Relaxed structures from a DFT study of interstitial C near the interface of SiO2 on 4H-SiC(1-100)

They can include metastable forms and reference structures, such as a clean host or a free molecule. Learned potentials proposed many of the starting structures, and made any amorphous part.

A periodic cell (C81H4O69Si112, charge -1, net moment 1 μB), relaxed in r2SCAN:
266
Lattice="12.3112 0 0 0 10.0772 0 -0.1149 0.7693 25.09" pbc="T T T"
C 4.618 7.202 0.145
Si 7.634 5.172 0.181
Si 4.543 5.288 0.171
C 7.77 7.077 0.194
C 1.502 7.194 0.232
H 3.047 10.043 0.168
Si 10.761 5.153 0.346
Si 1.492 5.303 0.31
C 10.752 7.045 0.363
C 6.088 4.586 1.046
Si 6.176 7.782 1.048
Si 6.108 2.702 1.134
Si 3.04 2.792 1.123
C 9.164 4.551 1.121
Si 3.068 7.775 1.125
Si -0.005 2.662 1.155
Si 9.196 2.707 1.222
C 0.001 4.547 1.168
C 3.047 4.687 1.177
Si 9.223 7.768 1.19
Si 12.291 7.771 1.177
C 3.054 9.643 1.191
C 12.244 9.65 1.188
C 6.179 9.666 1.154
C 9.203 9.664 1.173
Si 1.51 0.206 2.039
Si 4.604 0.215 2.02
C 1.539 2.098 2.024
C 4.564 2.113 1.998
Si 7.676 0.201 2.089
Si 10.733 0.198 2.094
C 7.645 2.098 2.064
C 10.753 2.092 2.066
C 6.163 7.129 2.84
Si 6.123 5.229 2.872
Si 9.19 5.224 2.912
Si 12.293 5.213 2.945
Si 3.057 5.263 2.943
C 9.215 7.121 2.936
C 12.293 7.114 2.931
C 3.065 7.151 2.907
Si 1.523 2.719 3.814
Si 4.582 2.722 3.796
Si 7.661 2.719 3.829
Si 10.751 2.716 3.833
C 1.521 4.608 3.831
C 4.598 4.612 3.794
C 7.655 4.607 3.797
C 10.736 4.603 3.808
Si 7.675 7.748 3.81
Si 10.753 7.745 3.828
Si 1.521 7.759 3.816
Si 4.619 7.765 3.771
C 1.508 9.647 3.814
C 7.678 9.637 3.842
C 10.743 9.634 3.847
C 4.606 9.654 3.797
Si 3.056 0.197 4.698
Si 6.133 0.201 4.709
Si 9.212 0.196 4.737
Si 12.288 0.197 4.722
C -0.022 2.095 4.703
C 3.054 2.092 4.69
C 6.122 2.095 4.688
C 9.209 2.094 4.716
C 4.618 7.136 5.543
Si 1.515 5.238 5.611
Si 4.599 5.24 5.576
Si 7.667 5.242 5.588
Si 10.745 5.239 5.594
C 1.518 7.134 5.589
C 7.679 7.134 5.585
C 10.746 7.129 5.591
Si -0.027 2.719 6.484
Si 3.049 2.715 6.469
Si 6.128 2.721 6.463
Si 9.215 2.723 6.498
C 3.064 4.604 6.476
C 6.128 4.608 6.462
C 9.212 4.613 6.482
C 12.276 4.608 6.488
Si 3.079 7.753 6.452
Si 6.141 7.76 6.472
Si 9.218 7.759 6.496
Si 12.278 7.754 6.487
C -0.03 9.642 6.492
C 3.052 9.642 6.471
C 6.137 9.648 6.477
C 9.219 9.649 6.505
C 1.503 2.078 7.344
C 4.593 2.092 7.327
C 7.668 2.099 7.355
C 10.756 2.107 7.399
Si 1.507 10.268 7.381
Si 4.591 10.271 7.36
Si 7.675 10.282 7.378
Si 10.757 10.282 7.407
Si 6.124 5.247 8.239
C 3.09 7.128 8.2
C 6.152 7.138 8.237
Si -0.035 5.242 8.281
Si 3.063 5.237 8.269
Si 9.218 5.252 8.271
C 9.226 7.145 8.275
C 12.267 7.135 8.254
Si 1.494 2.689 9.12
Si 4.59 2.725 9.088
Si 7.662 2.733 9.13
C 1.505 4.558 9.108
C 7.661 4.62 9.099
Si 1.538 7.749 9.077
C 4.598 9.628 9.119
C 7.682 9.658 9.148
Si 10.761 2.737 9.197
C 4.611 4.615 9.169
C 10.738 4.634 9.216
Si 4.618 7.74 9.156
Si 7.681 7.771 9.151
Si 10.756 7.773 9.207
C 1.493 9.64 9.167
C 10.753 9.659 9.188
C 3.056 2.054 9.915
C 6.109 2.093 9.967
C 9.197 2.111 10.025
Si 3.066 10.225 10.024
Si 6.124 10.283 10.001
C -0.013 2.107 10.116
Si -0.039 10.269 10.126
Si 9.214 10.304 10.062
C 1.812 7.001 10.671
Si 7.651 5.269 10.848
Si 1.552 5.211 10.87
C 4.724 7.14 10.933
C 7.692 7.167 10.932
Si 4.651 5.259 11.001
Si 10.74 5.302 11.033
C 10.702 7.194 11.022
Si 3.038 2.706 11.621
Si 6.059 2.703 11.726
Si 9.197 2.736 11.794
C 3.054 4.574 11.775
C 9.128 4.606 11.773
Si 6.185 7.822 11.827
C 3.088 9.597 11.791
C 6.141 9.701 11.768
Si -0.012 2.802 11.93
C 6.216 4.573 11.861
C -0.012 4.708 11.914
Si 3.155 7.684 11.882
Si 9.15 7.858 11.875
C 9.208 9.746 11.861
C 1.367 7.385 12.022
C 12.207 9.707 11.966
Si 12.005 7.849 12.193
C 1.598 2.062 12.644
C 4.514 2.105 12.612
C 7.601 2.15 12.639
C 10.713 2.185 12.736
Si 1.564 10.219 12.692
Si 4.588 10.295 12.652
Si 7.632 10.364 12.686
Si 10.719 10.41 12.84
O 8.7 4.986 13.15
O 3.674 6.841 13.276
Si 7.156 4.484 13.518
Si 3.024 5.375 13.477
O 6.389 7.52 13.459
O 8.95 7.614 13.508
Si 0.035 5.547 13.637
O 11.646 7.044 13.604
H 10.639 2.626 13.738
O 2.085 2.555 13.949
O 7.317 2.874 13.894
Si 3.73 2.774 14.138
H 4.635 9.825 14.054
O 1.563 5.469 14.181
O 1.744 9.775 14.245
O 7.589 9.759 14.209
Si 7.637 8.126 14.337
O 3.953 4.383 14.397
O 10.797 9.939 14.424
O 11.463 4.804 14.786
O 6.647 5.148 14.869
O 4.144 2.042 15.5
O 2.803 7.76 15.726
Si 1.77 9.017 15.659
O 7.627 7.816 15.93
O 0.244 8.529 15.932
Si 11.184 9.405 15.908
Si 11.317 4.566 16.363
Si 6.094 5.153 16.379
O 10.969 2.995 16.541
O 5.069 6.405 16.481
O 9.957 8.621 16.576
Si 3.983 7.531 16.823
O 2.275 10.087 16.785
O 11.505 0.524 16.939
Si 4.178 2.823 16.915
O 5.468 3.767 16.933
O 10.091 5.392 17.013
O 2.938 3.841 17.127
O 4.629 9.025 17.112
O 0.405 4.86 17.173
Si 8.511 8.323 17.224
O 7.391 5.242 17.3
Si 11.696 1.967 17.546
O 0.94 2.366 17.749
Si 3.591 10.147 17.738
Si 1.512 3.881 17.86
O 4.179 1.568 17.952
Si 8.801 5.499 17.987
O 7.799 9.617 17.959
O 3.231 7.113 18.209
O 8.697 7.11 18.325
O 11.056 2.136 19.011
O 8.926 4.345 19.148
O 3.198 9.593 19.216
O 1.78 4.298 19.398
Si 8.037 10.194 19.488
Si 3.338 8.008 19.555
O 9.615 9.795 19.616
O 7.908 1.778 19.775
O 4.826 7.755 20.132
Si 8.574 3.24 20.317
O 11.707 8.158 20.349
O 2.099 7.591 20.483
O 7.024 9.31 20.459
Si 11.283 2.155 20.608
Si 10.682 9.37 20.749
Si 1.2 4.332 20.901
O 9.894 2.782 21.149
O 0.195 3.08 21.105
O 0.39 5.735 21.08
Si 0.621 7.342 21.077
Si 6.115 8.065 21.053
O 11.54 10.707 21.102
O 6.942 6.676 21.234
O 7.779 4.179 21.42
O 2.455 4.151 21.945
O 9.664 8.966 21.929
Si 7.805 5.643 22.153
O 9.248 6.418 22.344
O 5.491 8.349 22.512
O 0.624 7.909 22.577
Si 9.374 7.887 23.06
O 2.943 8.977 23.107
Si 2.758 4.517 23.492
Si 1.415 8.803 23.645
Si 4.483 8.936 23.606
O 4.109 5.428 23.748
O 7.316 5.469 23.705
O 0.78 10.318 23.683
O 4.978 10.502 23.729
O 7.655 0.907 23.852
O 10.503 0.879 23.885
O 1.471 5.432 23.899
O 7.996 8.242 23.887
H 10.705 5.503 24.026
O 10.651 8.133 24.034
Si 11.991 1.049 24.563
Si 6.181 1.126 24.552
Si 9.078 1.215 24.598
O 2.871 3.268 24.563
O 5.97 2.736 24.741
O -0.086 2.668 24.761
O 9.087 2.837 24.808

A periodic cell (C81H4O69Si112), relaxed in r2SCAN:
266
Lattice="12.3112 0 0 0 10.0772 0 -0.1149 0.7693 25.09" pbc="T T T"
Si 7.627 5.168 0.185
Si 4.534 5.28 0.171
C 7.764 7.072 0.203
C 1.495 7.186 0.236
C 4.611 7.194 0.151
H 3.043 10.033 0.172
Si 10.754 5.146 0.348
Si 1.484 5.295 0.312
C 10.746 7.038 0.37
Si 6.101 2.694 1.136
Si 3.032 2.785 1.121
C 9.157 4.543 1.126
C 6.079 4.578 1.051
Si 3.062 7.765 1.128
Si 6.167 7.775 1.053
Si 9.189 2.699 1.223
Si 12.3 2.654 1.157
C -0.006 4.539 1.173
C 3.04 4.679 1.182
Si 9.217 7.761 1.196
Si 12.286 7.763 1.181
C 3.049 9.633 1.196
C 12.239 9.642 1.192
C 6.172 9.658 1.158
C 9.196 9.656 1.176
Si 1.505 0.197 2.04
Si 4.598 0.206 2.022
C 1.533 2.09 2.029
C 4.556 2.105 2.004
Si 7.668 0.192 2.088
Si 10.726 0.189 2.093
C 7.638 2.089 2.066
C 10.747 2.084 2.07
Si 6.114 5.22 2.874
Si 9.183 5.215 2.914
Si 12.287 5.204 2.947
Si 3.05 5.253 2.946
C 3.059 7.141 2.916
C 6.151 7.119 2.852
C 9.21 7.111 2.947
C 12.29 7.105 2.942
Si 1.518 2.709 3.814
Si 4.575 2.713 3.798
Si 7.654 2.709 3.827
Si 10.744 2.706 3.832
C 1.516 4.599 3.839
C 4.589 4.603 3.806
C 7.647 4.597 3.8
C 10.73 4.594 3.814
Si 1.518 7.75 3.823
Si 7.666 7.738 3.811
Si 10.75 7.734 3.835
Si 4.607 7.755 3.784
C 1.505 9.638 3.82
C 4.6 9.643 3.804
C 7.67 9.627 3.846
C 10.736 9.624 3.85
Si 3.053 0.186 4.7
Si 6.126 0.19 4.711
Si 9.204 0.184 4.733
Si 12.282 0.186 4.715
C 3.048 2.083 4.699
C 6.116 2.084 4.692
C 9.202 2.082 4.716
C 12.284 2.084 4.705
Si 1.509 5.228 5.615
Si 4.59 5.23 5.585
Si 7.659 5.229 5.585
Si 10.737 5.227 5.594
C 1.516 7.123 5.606
C 4.6 7.126 5.573
C 7.667 7.121 5.59
C 10.746 7.118 5.608
Si 3.045 2.706 6.471
Si 6.126 2.708 6.461
Si 9.209 2.708 6.491
Si 12.277 2.708 6.479
C 3.055 4.597 6.496
C 6.121 4.596 6.469
C 9.203 4.598 6.481
C 12.269 4.597 6.493
Si -0.029 7.742 6.5
Si 3.061 7.743 6.488
Si 6.134 7.747 6.479
Si 9.206 7.745 6.492
C 3.051 9.632 6.483
C 6.131 9.635 6.486
C 9.208 9.634 6.505
C 12.277 9.63 6.485
C 4.592 2.079 7.33
C 1.497 2.077 7.353
C 7.664 2.084 7.359
C 10.751 2.088 7.392
Si 1.5 10.259 7.362
Si 4.593 10.262 7.366
Si 7.668 10.267 7.381
Si 10.751 10.266 7.387
Si 6.122 5.232 8.241
Si 3.054 5.224 8.287
Si 9.206 5.232 8.262
Si 12.263 5.227 8.277
C -0.034 7.118 8.281
C 3.065 7.118 8.276
C 6.142 7.124 8.251
C 9.206 7.126 8.27
Si 1.487 2.702 9.12
Si 4.596 2.717 9.079
Si 7.666 2.716 9.127
C 1.486 4.581 9.143
C 7.657 4.603 9.105
C 1.489 9.625 9.134
C 4.6 9.62 9.148
Si 10.754 2.713 9.18
C 4.61 4.597 9.175
C 10.726 4.602 9.202
Si 1.518 7.729 9.173
Si 4.618 7.727 9.165
Si 10.736 7.745 9.175
Si 7.67 7.755 9.164
C 7.672 9.642 9.161
C 10.757 9.635 9.163
C 3.057 2.06 9.899
C 6.109 2.088 9.973
C 9.2 2.079 10.022
Si 3.036 10.256 9.956
Si 6.127 10.286 10.03
Si 9.226 10.272 10.037
C -0.013 2.093 10.104
Si -0.024 10.266 10.07
Si 1.475 5.211 10.918
Si 7.652 5.254 10.851
C 1.517 7.073 10.933
C 4.677 7.092 10.94
Si 4.641 5.212 10.998
Si 10.721 5.252 11.007
C 7.676 7.149 10.953
C 10.723 7.141 10.979
Si 3.053 2.659 11.616
C 2.925 9.518 11.645
Si 6.092 2.715 11.716
Si 9.223 2.69 11.791
C 3.025 4.541 11.753
C 9.125 4.565 11.774
Si -0.009 7.729 11.801
Si 3.144 7.677 11.83
C 6.206 9.705 11.808
C 9.269 9.679 11.82
Si -0.018 2.748 11.919
C 6.224 4.569 11.871
C 12.249 4.628 11.924
Si 6.155 7.815 11.879
Si 9.199 7.799 11.861
C -0.019 9.608 11.868
C 7.622 2.114 12.643
C 4.548 2.166 12.642
C 3.945 9.255 12.614
C 1.613 2.044 12.655
C 10.741 2.074 12.716
Si 1.526 10.24 12.671
Si 7.757 10.323 12.689
Si 10.783 10.28 12.788
Si 5.054 0.457 13.114
O 8.715 4.932 13.154
O 3.148 6.834 13.251
O 12.235 7.08 13.312
Si 7.172 4.449 13.534
Si 2.907 5.27 13.466
O 6.434 7.522 13.502
O 9.04 7.514 13.493
Si 0.035 5.479 13.615
H 10.678 2.467 13.741
O 7.335 2.834 13.898
O 2.112 2.513 13.954
Si 3.739 2.821 14.157
O 1.488 5.142 14.222
O 1.775 9.703 14.183
O 7.812 9.695 14.197
Si 7.749 8.065 14.342
O 3.958 4.431 14.386
O 10.855 9.822 14.362
H 5.64 10.48 14.451
O 11.318 5.087 14.799
O 6.655 5.114 14.877
O 4.152 2.093 15.513
Si 1.789 9 15.643
O 2.825 7.75 15.729
O 7.705 7.788 15.934
O 0.267 8.522 15.94
Si 11.213 9.407 15.893
Si 11.316 4.678 16.363
Si 6.116 5.162 16.397
O 11.013 3.088 16.459
O 5.098 6.421 16.473
O 9.992 8.664 16.617
O 2.298 10.11 16.725
O 11.542 0.612 16.801
Si 4.004 7.534 16.834
Si 4.186 2.853 16.946
O 5.489 3.781 16.963
O 2.959 3.889 17.124
O 0.438 4.936 17.119
O 10.117 5.449 17.103
O 4.634 9.037 17.108
O 7.419 5.269 17.298
Si 8.538 8.343 17.251
Si 11.705 2.034 17.473
O 0.943 2.436 17.709
Si 3.585 10.155 17.725
Si 1.52 3.947 17.838
O 4.167 1.579 17.953
Si 8.801 5.532 18.037
O 7.791 9.632 17.951
O 3.25 7.106 18.21
O 8.692 7.143 18.367
O 11.042 2.139 18.936
O 8.901 4.361 19.172
O 3.16 9.591 19.186
O 1.779 4.357 19.376
Si 8.022 10.2 19.492
Si 3.323 8.012 19.555
O 9.597 9.794 19.614
O 7.888 1.782 19.779
O 4.808 7.781 20.142
Si 8.56 3.239 20.328
O 11.689 8.152 20.344
Si 11.283 2.154 20.54
O 2.078 7.59 20.468
O 7.014 9.308 20.458
Si 10.673 9.372 20.742
Si 1.194 4.343 20.881
O 0.199 3.077 21.027
O 11.544 10.711 21.048
O 9.903 2.773 21.11
O 0.371 5.735 21.083
Si 0.603 7.341 21.075
Si 6.107 8.064 21.058
O 6.927 6.668 21.228
O 7.779 4.171 21.444
O 2.437 4.149 21.939
O 9.669 8.979 21.939
Si 7.795 5.645 22.159
O 9.235 6.428 22.344
O 5.493 8.341 22.523
O 0.614 7.909 22.575
Si 9.371 7.894 23.065
O 2.938 8.963 23.109
Si 2.745 4.51 23.487
Si 1.408 8.796 23.645
Si 4.476 8.928 23.61
O 4.096 5.42 23.749
O 7.306 5.473 23.71
O 0.775 10.312 23.686
O 4.967 10.495 23.735
O 7.647 0.901 23.855
O 10.497 0.872 23.887
O 1.46 5.425 23.902
O 7.995 8.245 23.9
H 10.697 5.497 24.028
O 10.649 8.128 24.041
Si 11.986 1.042 24.563
Si 6.172 1.119 24.553
Si 9.072 1.208 24.598
O 2.861 3.263 24.563
O 5.96 2.729 24.745
O -0.091 2.661 24.765
O 9.081 2.83 24.811

A periodic cell (C81H4O69Si112), relaxed in r2SCAN:
266
Lattice="12.3112 0 0 0 10.0772 0 -0.1149 0.7693 25.09" pbc="T T T"
C 4.605 7.212 0.148
Si 7.623 5.184 0.186
Si 4.529 5.298 0.173
C 7.758 7.09 0.2
C 1.49 7.204 0.237
H 3.038 10.052 0.17
Si 1.48 5.313 0.314
Si 10.749 5.166 0.352
C 10.74 7.058 0.373
Si 6.094 2.713 1.137
Si 3.028 2.805 1.128
C 6.075 4.598 1.054
C 9.152 4.564 1.131
Si 3.057 7.786 1.126
Si 6.16 7.794 1.052
Si 9.183 2.72 1.224
Si 12.295 2.674 1.157
C 12.301 4.56 1.176
C 3.035 4.699 1.187
Si 9.209 7.781 1.195
Si 12.281 7.784 1.18
C 3.043 9.655 1.194
C 6.165 9.677 1.156
C 9.188 9.677 1.173
C 12.233 9.662 1.188
Si 1.498 0.219 2.037
Si 4.592 0.227 2.021
C 1.527 2.112 2.032
C 4.551 2.126 2.009
Si 7.662 0.212 2.087
Si 10.719 0.21 2.087
C 7.631 2.109 2.068
C 10.741 2.105 2.069
Si 6.109 5.242 2.878
Si 9.178 5.237 2.918
C 6.145 7.141 2.854
C 9.201 7.133 2.948
C 12.285 7.128 2.942
C 3.054 7.165 2.918
Si 12.283 5.227 2.95
Si 3.046 5.277 2.95
Si 1.511 2.735 3.817
Si 4.57 2.736 3.802
Si 7.648 2.731 3.829
Si 10.738 2.73 3.831
C 1.511 4.625 3.846
C 4.584 4.628 3.812
C 7.642 4.619 3.806
C 10.726 4.617 3.818
Si 1.514 7.775 3.823
Si 4.601 7.779 3.787
Si 7.657 7.76 3.815
Si 10.744 7.758 3.829
C 7.663 9.649 3.845
C 10.728 9.647 3.842
C 1.498 9.663 3.817
C 4.593 9.667 3.804
Si 3.046 0.213 4.696
Si 6.12 0.212 4.711
Si 9.198 0.207 4.729
Si 12.27 0.214 4.706
C 3.041 2.11 4.703
C 6.11 2.107 4.695
C 9.197 2.105 4.716
C 12.277 2.112 4.707
Si 1.506 5.256 5.622
Si 4.587 5.256 5.592
Si 7.654 5.251 5.592
Si 10.734 5.253 5.599
C 7.658 7.144 5.598
C 10.741 7.143 5.601
C 1.513 7.151 5.611
C 4.595 7.153 5.581
Si 3.04 2.739 6.475
Si 6.121 2.73 6.465
Si 9.202 2.731 6.493
Si 12.267 2.742 6.481
C 3.051 4.63 6.508
C 6.117 4.62 6.477
C 9.202 4.62 6.486
C 12.267 4.629 6.507
Si 3.059 7.775 6.493
Si 6.124 7.77 6.495
Si 9.204 7.769 6.485
Si 12.273 7.774 6.488
C 3.04 9.665 6.477
C 6.124 9.657 6.485
C 9.204 9.657 6.498
C 12.263 9.662 6.473
Si 1.482 0.231 7.339
C 4.584 2.105 7.333
C 1.486 2.127 7.356
C 7.66 2.102 7.358
C 10.744 2.116 7.397
Si 4.585 10.284 7.362
Si 7.665 10.286 7.374
Si 10.74 10.295 7.386
Si 3.058 5.261 8.3
Si 6.12 5.252 8.253
Si 9.208 5.25 8.269
Si 12.264 5.261 8.294
C 6.129 7.145 8.279
C 9.214 7.143 8.258
C 3.058 7.155 8.295
C 12.264 7.15 8.274
Si 4.594 2.737 9.085
Si 7.656 2.725 9.13
Si 1.477 2.754 9.131
C 7.658 4.611 9.106
Si 1.491 7.808 9.111
C 4.581 9.64 9.139
C 1.458 9.68 9.093
C 7.675 9.65 9.145
Si 10.743 2.74 9.189
C 4.609 4.626 9.189
C 10.73 4.631 9.222
C 1.496 4.653 9.186
Si 4.605 7.755 9.22
Si 7.687 7.764 9.153
Si 10.73 7.775 9.172
C 10.743 9.664 9.167
C 3.037 2.094 9.89
Si 3.007 10.293 9.919
C 6.104 2.083 9.963
C 9.193 2.101 10.028
Si 6.125 10.281 10.007
Si 9.207 10.295 10.048
C -0.02 2.133 10.111
Si -0.044 10.307 10.068
Si 7.663 5.227 10.861
C 7.765 7.125 10.924
C 1.546 7.272 10.93
Si 4.677 5.217 11.026
Si 1.545 5.297 10.974
Si 10.736 5.271 11.036
C 4.774 7.095 11.01
C 10.742 7.161 10.979
Si 3.05 2.672 11.614
C 2.581 8.05 11.636
C 2.884 9.518 11.604
Si 6.045 2.622 11.741
Si 9.205 2.698 11.805
C 3.069 4.574 11.792
C 9.138 4.571 11.798
Si 6.301 7.817 11.814
Si 12.249 7.811 11.821
C 6.189 9.668 11.756
C 9.227 9.709 11.836
Si -0.012 2.78 11.93
C 6.218 4.513 11.875
C -0.007 4.686 11.944
Si 9.23 7.831 11.871
C 12.247 9.657 11.878
C 4.482 1.937 12.548
C 1.601 2.032 12.635
C 7.608 2.109 12.651
C 10.736 2.118 12.724
Si 3.95 7.686 12.746
Si 4.574 10.004 12.696
Si 1.512 10.233 12.662
Si 7.659 10.329 12.689
Si 10.742 10.325 12.799
O 8.696 4.946 13.168
O -0.002 7.129 13.309
O 6.568 7.45 13.428
Si 7.148 4.438 13.535
O 9.118 7.572 13.512
Si 3.127 5.067 13.579
Si 0.156 5.531 13.627
H 10.662 2.513 13.748
O 3.995 6.404 13.714
O 7.313 2.827 13.904
O 2.102 2.401 13.967
Si 3.774 2.463 14.151
O 1.652 5.28 14.192
O 1.78 9.689 14.172
O 7.688 9.701 14.201
H 4.762 10.027 14.172
Si 7.784 8.075 14.339
O 4.032 4.046 14.434
O 10.829 9.859 14.373
O 11.458 5.117 14.816
O 6.632 5.117 14.871
O 4.164 1.824 15.563
Si 1.778 9 15.643
O 2.811 7.741 15.707
O 7.716 7.769 15.924
O 0.251 8.523 15.917
Si 11.2 9.412 15.892
O 11.068 3.079 16.427
Si 11.369 4.671 16.37
Si 6.097 5.102 16.39
O 5.059 6.347 16.515
O 9.989 8.655 16.613
O 11.538 0.599 16.821
Si 3.977 7.488 16.833
O 2.281 10.079 16.75
Si 4.202 2.744 16.913
O 5.499 3.684 16.9
O 2.973 3.789 17.088
O 10.126 5.41 17.076
O 4.617 8.984 17.119
O 0.479 4.909 17.152
Si 8.536 8.321 17.247
O 7.407 5.219 17.289
Si 11.71 2.026 17.477
Si 3.583 10.116 17.739
O 0.945 2.401 17.756
Si 1.562 3.899 17.85
O 4.173 1.532 18.001
Si 8.8 5.495 18.009
O 7.787 9.607 17.951
O 3.197 7.078 18.201
O 8.693 7.106 18.343
O 11.012 2.152 18.923
O 8.906 4.339 19.16
O 3.15 9.553 19.199
O 1.84 4.334 19.38
Si 8.02 10.182 19.488
Si 3.315 7.974 19.552
O 9.596 9.77 19.604
O 7.896 1.765 19.784
O 4.811 7.737 20.114
Si 8.566 3.228 20.326
O 11.694 8.139 20.345
Si 11.284 2.151 20.523
O 2.089 7.558 20.494
O 7.008 9.292 20.452
Si 10.678 9.363 20.732
Si 1.212 4.33 20.871
O 0.21 3.067 20.997
Si 6.095 8.048 21.046
O 11.549 10.706 21.02
O 9.91 2.768 21.113
O 0.376 5.716 21.07
Si 0.604 7.324 21.08
O 6.921 6.66 21.236
O 7.793 4.17 21.442
O 9.675 8.988 21.936
O 2.436 4.143 21.95
Si 7.8 5.643 22.16
O 9.233 6.438 22.347
O 5.465 8.344 22.501
O 0.608 7.901 22.579
Si 9.365 7.907 23.063
O 2.927 8.981 23.11
Si 2.742 4.52 23.493
Si 1.397 8.805 23.641
Si 4.468 8.94 23.6
O 7.311 5.475 23.714
O 0.759 10.319 23.677
O 4.968 10.503 23.727
O 4.092 5.433 23.755
O 7.641 0.922 23.853
O 10.489 0.895 23.884
O 1.458 5.438 23.906
O 7.985 8.259 23.895
H 10.691 5.515 24.033
O 10.639 8.148 24.045
Si 6.165 1.135 24.55
Si 11.979 1.059 24.559
Si 9.065 1.229 24.595
O 2.857 3.277 24.572
O 5.95 2.745 24.747
O -0.094 2.678 24.765
O 9.074 2.852 24.811
